Relaxed structures: Fm-3m NbN(100) on Fm-3m Mg2Si(111)

9 cells of NbN(100) on 5 of Mg2Si(111), with [001] along [10-1]; the film is strained by +1.5% and −2.3% in the plane and +0.4% along its normal. The learned potential PET-MAD placed the film on the substrate, for up to three pairs of terminations. DFT then relaxed up to 6 Å on each side of the interface, with the rest of the substrate held and the rest of the film rigid, and the same atoms of each slab alone.

The interface (70 Mg, 54 N, 54 Nb and 35 Si atoms), relaxed in r2SCAN+rVV10:
213
Lattice="4.4702 0 0 -2.2351 19.3564 0 0 0 50.4" pbc="T T F"
Mg 0 2.583 6.742
Mg 2.235 6.455 6.742
Mg 0 10.326 6.742
Mg 2.235 14.197 6.742
Mg 0 18.069 6.742
Si 0 0.001 7.421
Si 2.235 3.872 7.421
Si 0 7.744 7.421
Si 2.235 11.615 7.421
Si 0 15.486 7.421
Mg 2.236 1.291 8.412
Mg 0.001 5.162 8.412
Mg 2.236 9.034 8.412
Mg 0.001 12.905 8.412
Mg 2.236 16.776 8.412
Mg 0.001 0 10.191
Mg 2.236 3.872 10.191
Mg 0.001 7.743 10.191
Mg 2.236 11.614 10.191
Mg 0.001 15.486 10.191
Si 2.236 1.291 11.124
Si 0 5.162 11.124
Si 2.236 9.034 11.124
Si 0 12.905 11.124
Si 2.236 16.776 11.124
Mg 0 2.581 12.02
Mg 2.235 6.452 12.02
Mg 0 10.323 12.02
Mg 2.235 14.195 12.02
Mg 0 18.066 12.02
Mg 2.235 1.29 13.845
Mg 0 5.162 13.845
Mg 2.235 9.033 13.845
Mg 0 12.904 13.845
Mg 2.235 16.776 13.845
Si 0 2.581 14.757
Si 2.235 6.452 14.757
Si 0 10.323 14.757
Si 2.235 14.195 14.757
Si 0 18.066 14.757
Mg 0 0 15.67
Mg 2.235 3.871 15.67
Mg 0 7.743 15.67
Mg 2.235 11.614 15.67
Mg 0 15.485 15.67
Mg 0 2.581 17.495
Mg 2.235 6.452 17.495
Mg 0 10.323 17.495
Mg 2.235 14.195 17.495
Mg 0 18.066 17.495
Si 0 0 18.407
Si 2.235 3.871 18.407
Si 0 7.743 18.407
Si 2.235 11.614 18.407
Si 0 15.485 18.407
Mg 2.235 1.29 19.32
Mg 0 5.162 19.32
Mg 2.235 9.033 19.32
Mg 0 12.904 19.32
Mg 2.235 16.776 19.32
Mg 0 0 21.144
Mg 2.235 3.871 21.144
Mg 0 7.743 21.144
Mg 2.235 11.614 21.144
Mg 0 15.485 21.144
Si 2.235 1.29 22.057
Si 0 5.162 22.057
Si 2.235 9.033 22.057
Si 0 12.904 22.057
Si 2.235 16.776 22.057
Mg 0 2.581 22.969
Mg 2.235 6.452 22.969
Mg 0 10.323 22.969
Mg 2.235 14.195 22.969
Mg 0 18.066 22.969
Mg 2.235 1.29 24.794
Mg 0 5.162 24.794
Mg 2.235 9.033 24.794
Mg 0 12.904 24.794
Mg 2.235 16.776 24.794
Si 2.244 6.422 25.73
Si 0.006 10.34 25.669
Si 2.221 14.192 25.739
Si 0.018 18.069 25.665
Si -0.028 2.596 25.756
Mg 0.032 0.034 26.587
Mg 0.014 7.762 26.58
Mg -0.025 15.489 26.626
Mg 2.19 3.813 26.746
Mg 2.248 11.607 26.656
Mg 0.041 18.011 28.326
Mg 2.246 6.449 28.439
Mg 0.016 10.296 28.377
Mg 2.208 14.297 28.479
Mg -0.032 2.594 28.628
Si 0.063 7.827 29.287
Si -2.146 19.33 29.299
Si 2.219 11.553 29.443
Si -0.021 15.557 29.444
Si 2.144 3.808 29.688
Mg -0.052 12.902 29.832
Mg -0.062 5.416 30.217
Mg 2.317 8.93 30.195
Mg 2.265 16.894 30.204
Mg 2.33 0.863 30.272
N 2.554 0.02 32.343
N 0.327 6.366 32.311
N 2.531 8.587 32.268
N 2.447 17.135 32.286
N 0.426 10.725 32.482
Nb -1.873 19.289 32.526
N 0.363 2.124 32.564
N 2.816 4.378 32.584
Nb 0.273 8.539 32.576
Nb 2.69 10.777 32.599
N 2.641 12.905 32.602
N 0.516 14.973 32.554
Nb 0.19 17.056 32.582
Nb 2.567 2.324 32.681
Nb 0.624 4.245 32.711
Nb 2.516 6.426 32.668
Nb -1.684 15.021 32.669
Nb 0.371 12.873 32.766
Nb 2.785 8.648 34.535
Nb -1.801 17.26 34.524
Nb 0.402 6.474 34.601
Nb 0.209 19.327 34.56
N 0.208 0.009 34.723
Nb 2.508 4.259 34.734
Nb 0.287 10.712 34.7
Nb 0.277 15.035 34.743
N 0.433 17.192 34.733
Nb 0.482 2.11 34.776
N 2.719 2.087 34.796
N 0.25 4.306 34.806
N 2.663 6.456 34.764
N 0.538 8.607 34.767
N 2.527 10.761 34.767
N 0.577 12.881 34.819
Nb 2.784 12.9 34.813
N 2.495 15.077 34.764
N 2.837 8.638 36.838
N 2.46 17.242 36.82
N 2.701 4.312 36.949
N 0.288 6.373 36.875
N 0.588 10.672 36.92
N 0.431 19.342 36.869
N 0.141 2.109 36.961
Nb 2.387 2.13 36.97
Nb 0.487 4.222 36.982
Nb 2.497 6.526 37.008
Nb 0.616 8.497 37.028
Nb 2.81 10.792 36.992
Nb 0.261 12.806 36.96
N 2.502 12.966 36.981
N 0.497 15 36.96
Nb -1.717 15.144 36.992
Nb 0.201 17.188 37.011
Nb -1.789 19.349 36.987
Nb 0.372 2.139 39.135
N 2.607 2.139 39.135
N 0.372 4.289 39.135
Nb 2.607 4.289 39.135
Nb 0.372 6.44 39.135
N 2.607 6.44 39.135
N 0.372 8.591 39.135
Nb 2.607 8.591 39.135
Nb 0.372 10.741 39.135
N 2.607 10.741 39.135
N 0.372 12.892 39.135
Nb 2.607 12.892 39.135
Nb 0.372 15.043 39.135
N 2.607 15.043 39.135
Nb -1.863 17.194 39.135
N 0.372 17.194 39.135
N -1.863 19.344 39.135
Nb 0.372 19.344 39.135
N 0.382 2.139 41.3
N 2.617 4.29 41.3
N 0.382 6.44 41.3
N 2.617 8.591 41.3
N 0.382 10.742 41.3
N 2.617 12.892 41.3
N 0.382 15.043 41.3
N -1.853 17.194 41.3
N 0.382 19.345 41.3
Nb 2.617 2.14 41.498
Nb 0.382 4.291 41.498
Nb 2.618 6.442 41.498
Nb 0.382 8.592 41.498
Nb 2.618 10.743 41.498
Nb 0.382 12.894 41.498
Nb 2.618 15.045 41.498
Nb 0.382 17.195 41.498
Nb -1.853 19.346 41.498
Nb 0.382 2.14 43.419
Nb 2.617 4.291 43.419
Nb 0.382 6.442 43.419
Nb 2.617 8.593 43.419
Nb 0.382 10.743 43.419
Nb 2.617 12.894 43.419
Nb 0.382 15.045 43.419
Nb -1.853 17.195 43.419
Nb 0.382 19.346 43.419
N 2.618 2.14 43.7
N 0.383 4.291 43.7
N 2.618 6.442 43.7
N 0.383 8.593 43.7
N 2.618 10.743 43.7
N 0.383 12.894 43.7
N 2.618 15.045 43.7
N 0.383 17.195 43.7
N -1.852 19.346 43.7

The strained slab of Fm-3m NbN(100) alone (54 N and 54 Nb atoms), relaxed in r2SCAN+rVV10:
108
Lattice="4.4702 0 0 -2.2351 19.3564 0 0 0 25.6" pbc="T T F"
N 0.024 1.992 7.092
N 2.291 4.138 7.105
N 0.014 6.286 7.103
N 2.282 8.442 7.097
N 0.009 10.592 7.097
N 2.281 12.747 7.09
N 0.013 14.901 7.119
N 2.298 17.046 7.081
N 0.059 19.201 7.096
Nb 2.249 1.987 7.448
Nb 0.078 4.125 7.446
Nb 2.239 6.289 7.438
Nb 0.069 8.439 7.444
Nb 2.236 10.597 7.434
Nb 0.072 12.745 7.445
Nb 2.24 14.911 7.431
Nb -2.171 19.197 7.442
Nb 0.085 17.065 7.45
Nb 0.15 2.009 9.414
Nb 2.105 4.154 9.409
Nb 0.154 6.315 9.424
Nb 2.095 8.451 9.405
Nb 0.154 10.606 9.415
Nb 2.096 12.731 9.401
Nb 0.153 14.904 9.429
Nb 2.092 17.01 9.388
Nb -0.004 19.204 9.431
N 2.389 2.008 9.54
N -0.119 4.166 9.529
N 2.379 6.301 9.528
N -0.135 8.463 9.53
N 2.382 10.591 9.527
N -0.131 12.755 9.531
N 2.379 14.873 9.523
N -0.141 17.041 9.535
N 2.23 19.189 9.53
N 2.121 4.208 11.641
N 2.109 8.466 11.64
N 0.156 10.607 11.643
N 2.115 12.745 11.639
N 2.124 17.011 11.633
N 0.199 1.966 11.651
N 0.14 6.288 11.65
N 0.146 14.93 11.651
N 0.192 19.258 11.656
Nb 2.448 2.087 11.786
Nb -0.132 4.115 11.764
Nb 2.409 6.331 11.776
Nb -0.149 8.455 11.767
Nb 2.41 10.604 11.778
Nb -0.144 12.762 11.763
Nb 2.412 14.884 11.781
Nb -0.13 17.102 11.762
Nb -2.034 19.138 11.779
Nb -0.009 1.994 13.897
N 2.226 1.994 13.897
N -0.009 4.145 13.897
Nb 2.226 4.145 13.897
Nb -0.009 6.295 13.897
N 2.226 6.295 13.897
N -0.009 8.446 13.897
Nb 2.226 8.446 13.897
Nb -0.009 10.597 13.897
N 2.226 10.597 13.897
N -0.009 12.748 13.897
Nb 2.226 12.748 13.897
Nb -0.009 14.898 13.897
N 2.226 14.898 13.897
N -0.009 17.049 13.897
Nb 2.226 17.049 13.897
Nb -0.009 19.2 13.897
N 2.226 19.2 13.897
N 0.001 1.994 16.062
N 2.236 4.145 16.062
N 0.001 6.296 16.062
N 2.236 8.446 16.062
N 0.001 10.597 16.062
N 2.236 12.748 16.062
N 0.001 14.899 16.062
N 2.236 17.049 16.062
N 0.001 19.2 16.062
Nb 2.236 1.996 16.259
Nb 0.001 4.146 16.259
Nb 2.237 6.297 16.259
Nb 0.001 8.448 16.259
Nb 2.236 10.599 16.259
Nb 0.001 12.749 16.259
Nb 2.236 14.9 16.259
Nb 0.001 17.051 16.259
Nb 2.236 19.202 16.259
Nb 0.001 1.996 18.181
Nb 2.236 4.147 18.181
Nb 0.001 6.297 18.181
Nb 2.236 8.448 18.181
Nb 0.001 10.599 18.181
Nb 2.236 12.75 18.181
Nb 0.001 14.9 18.181
Nb 2.236 17.051 18.181
Nb 0.001 19.202 18.181
N 2.237 1.996 18.462
N 0.002 4.147 18.462
N 2.237 6.297 18.462
N 0.002 8.448 18.462
N 2.237 10.599 18.462
N 0.002 12.75 18.462
N 2.237 14.9 18.462
N 0.002 17.051 18.462
N 2.237 19.202 18.462
